Relaxed surfaces of CaTa2CuZnN5 (Cc)

Miller indices refer to the conventional cell with roughly a = 17.4 Å, b = 6.0 Å, c = 5.4 Å, beta = 89.8°. A slab's termination, or an adsorbate's site, needn't be the most stable one. Unless it was free, the lattice is the bulk crystal's, which may come from another functional.

A (100) slab (4 Ca, 4 Cu, 20 N, 8 Ta and 4 Zn atoms), relaxed in r2SCAN with the first 16 atoms held:
40
Lattice="5.3701 0 0 0 5.8423 0 0 0 30.6526" pbc="T T F"
N 2.142 0.796 12.449
N 4.827 5.047 12.449
Ta 0.201 1.002 12.514
Ta 2.886 4.84 12.514
N 5.207 1.709 14.258
N 2.522 4.133 14.258
Ca 2.779 1.811 14.461
Ca 0.094 4.031 14.461
Zn 0.137 0.983 16.191
Zn 2.822 4.859 16.191
N 2.135 0.881 16.465
N 4.82 4.962 16.465
N 4.697 2.116 17.774
N 2.012 3.726 17.774
Ta 2.738 1.881 17.943
Ta 0.053 3.961 17.943
N 4.885 1.978 7.762
N 2.2 3.864 7.762
Zn 2.988 2.13 7.919
Zn 0.303 3.712 7.919
N 2.086 0.847 9.152
Ta 0.124 0.996 9.234
Ta 2.809 4.846 9.234
N 4.771 4.996 9.152
Cu 2.994 1.863 10.928
N 5.011 1.983 10.894
N 2.326 3.859 10.894
Cu 0.309 3.979 10.928
Cu 0.154 1.116 19.528
Cu 2.839 4.726 19.528
N 2.194 0.922 19.587
N 4.879 4.92 19.587
Ta 2.781 1.903 21.198
N 4.73 2.122 21.175
N 2.045 3.721 21.175
Ta 0.096 3.939 21.198
N 2.389 1.137 22.897
N 5.074 4.706 22.897
Ca 0.008 1.118 23.126
Ca 2.693 4.724 23.126

A (010) slab (8 Ca, 8 Cu, 40 N, 16 Ta and 8 Zn atoms), relaxed in r2SCAN:
80
Lattice="5.3701 0 0 0.1647 17.3627 0 0 0 25.113" pbc="T T F"
N 1.996 2.126 7.259
Ta 0.184 2.019 7.506
N 2.292 5.217 7.705
Ca 0.346 8.567 7.669
N 2.282 15.309 7.662
Cu 3.29 3.426 7.831
N 2.352 12.156 7.814
N 2.684 8.807 7.946
Zn 0.435 15.69 7.978
Ca 2.712 0.118 8.18
N 5.171 0.244 8.172
Zn 3.193 6.874 8.213
Cu 0.468 12.364 8.3
Ta 2.907 13.866 8.634
N 5.121 3.457 8.735
N 5.094 6.629 8.708
Ta 3.03 10.531 8.67
N 4.999 10.563 8.836
N 4.903 14.086 8.85
Ta 0.967 5.132 8.976
Ca 5.327 0.043 10.538
N 1.979 6.433 10.48
N 2.249 10.582 10.487
N 2.196 14.041 10.513
N 2.387 0.217 10.642
N 1.945 3.555 10.646
Zn 5.391 7.104 10.634
Ta 0.308 10.586 10.673
Ta 0.244 13.911 10.726
Cu 5.174 3.453 10.827
Ca 2.777 8.522 11.363
N 5.222 8.867 11.437
Cu 3.01 12.276 11.449
Ta 2.686 1.882 11.486
Ta 2.699 5.095 11.583
N 5.064 12.222 11.607
Zn 2.947 15.702 11.563
N 4.654 5.36 11.706
N 4.973 15.438 11.659
N 4.608 1.838 11.832
N 1.922 1.838 13.281
N 1.969 5.36 13.407
Ta 5.384 5.095 13.53
N 2.379 12.222 13.506
N 2.288 15.438 13.454
Ta 5.371 1.882 13.627
Zn 0.262 15.702 13.55
Ca 0.092 8.522 13.75
N 2.537 8.867 13.676
Cu 0.325 12.276 13.664
Cu 2.489 3.453 14.286
Ta 2.993 10.586 14.44
Ta 2.929 13.911 14.387
N 5.072 0.217 14.471
N 4.63 3.555 14.467
Zn 2.706 7.104 14.479
Ca 2.642 0.043 14.575
N 4.664 6.433 14.633
N 4.934 10.582 14.626
N 4.881 14.041 14.6
Ta 3.652 5.132 16.137
N 2.314 10.563 16.277
N 2.218 14.086 16.263
N 2.436 3.457 16.378
N 2.409 6.629 16.405
Ta 0.345 10.531 16.443
Ta 0.222 13.866 16.479
Cu 3.153 12.364 16.813
Ca 0.027 0.118 16.933
N 2.486 0.244 16.941
Zn 0.508 6.874 16.9
Zn 3.12 15.69 17.135
N 5.369 8.807 17.167
Cu 0.605 3.426 17.282
N 5.037 12.156 17.299
N 4.977 5.217 17.408
Ca 3.031 8.567 17.444
N 4.967 15.309 17.451
Ta 2.869 2.019 17.607
N 4.681 2.126 17.854

A (110) slab (4 Ca, 4 Cu, 20 N, 8 Ta and 4 Zn atoms), relaxed in r2SCAN with the first 16 atoms held:
40
Lattice="5.3701 0 0 0.0823 9.1596 0 0 0 25.3028" pbc="T T F"
N 2.142 3.987 10.651
Ta 0.201 3.991 10.868
Cu 2.947 5.855 11.095
N 4.984 5.828 11.304
N 2.135 0.208 12.013
Zn 0.137 0.5 12.022
N 5.207 2.564 12.094
Ca 2.779 2.404 12.256
N 2.299 6.414 13.047
Cu 0.262 6.562 13.198
Ta 2.82 8.286 13.432
N 4.779 8.521 13.601
Ca 0.094 3.112 14.359
N 2.522 3.337 14.391
Ta 2.886 5.215 14.505
N 4.827 5.343 14.68
N 2.252 4.669 7.606
Cu 0.376 4.935 8.036
Ta 2.835 6.434 8.073
N 4.728 6.614 8.173
Ca 0.087 1.207 8.622
N 2.439 1.52 8.815
Ta 2.877 3.352 8.962
N 4.843 3.416 9.123
N 2.068 7.264 9.641
Ta 0.111 7.149 9.924
Zn 2.798 0.004 10.133
N 4.887 8.905 10.279
N 2.077 9.028 15.118
Ta 0.117 8.979 15.424
N 4.816 1.539 15.922
Zn 2.839 1.869 15.915
N 2.144 5.8 16.237
Cu 3.023 7.637 16.246
Ta 0.179 5.859 16.431
N 4.906 7.678 16.759
Zn 0.274 2.654 17.367
N 2.118 2.387 17.596
N 5.09 4.531 17.694
Ca 2.776 4.408 18.102

A (11-1) slab (6 Ca, 6 Cu, 30 N, 12 Ta and 6 Zn atoms), relaxed in r2SCAN with the first 20 atoms held:
60
Lattice="7.9354 0 0 -2.0949 8.9172 0 0 0 26.105" pbc="T T F"
Cu 5.847 2.828 11.359
N 2.655 4.5 11.361
N 5.711 8.604 11.453
Ca 1.477 6.509 11.608
Ca 5.961 6.401 12.07
N 2.598 8.425 12.217
Ta 3.548 0.999 12.328
N -0.156 2.713 12.253
Ta 0.199 0.869 12.882
N 4.609 2.546 12.966
Ta 3.475 4.161 13.094
N -0.092 5.887 13.37
N 2.049 0.542 13.539
Ta 0.182 4.019 13.698
N 4.242 5.81 13.697
Zn 3.505 7.754 13.875
N 2.01 3.803 14.334
N 6.982 0.339 14.403
Zn 0.24 7.607 14.505
Cu 5.664 2.033 14.746
Ca 4.509 7.549 7.617
N 4.954 0.792 7.653
N 5.246 5.538 8.113
N 0.129 0.278 8.283
Ta 6.794 1.629 8.265
N -0.382 3.458 8.289
Cu 1.419 3.425 8.546
Ca 1.29 7.676 8.454
N 3.259 3.448 8.625
Ta 4.07 1.746 9.142
Ta -1.192 5.093 9.136
N 3.15 6.904 9.522
Ta 3.862 5.058 9.587
N -0.23 6.664 9.785
Zn -0.998 8.596 9.91
N 5.857 1.591 9.964
N 2.906 0.772 10.372
N 5.521 4.687 10.611
Zn 3.857 8.484 10.649
Cu 1.292 3.261 11.179
Cu 2.241 1.946 15.218
N 6.965 3.567 15.213
N 2.067 7.74 15.342
Ca 5.873 5.614 15.362
Ca 2.284 5.479 15.866
N 4.213 1.988 16.133
N -1.065 7.601 16.1
Ta 7.85 0.182 16.172
Ta 4.573 0.066 16.719
N 0.886 1.816 16.888
Ta -0.304 3.424 17.049
N 4.19 5.01 17.162
N 0.439 5.115 17.34
N 4.322 8.543 17.394
Zn 0.266 7.012 17.541
Ta 4.364 3.166 17.649
Zn 4.407 6.739 17.717
Cu 2.247 1.001 17.836
N 6.104 3.006 18.201
N 1.319 8.533 18.161
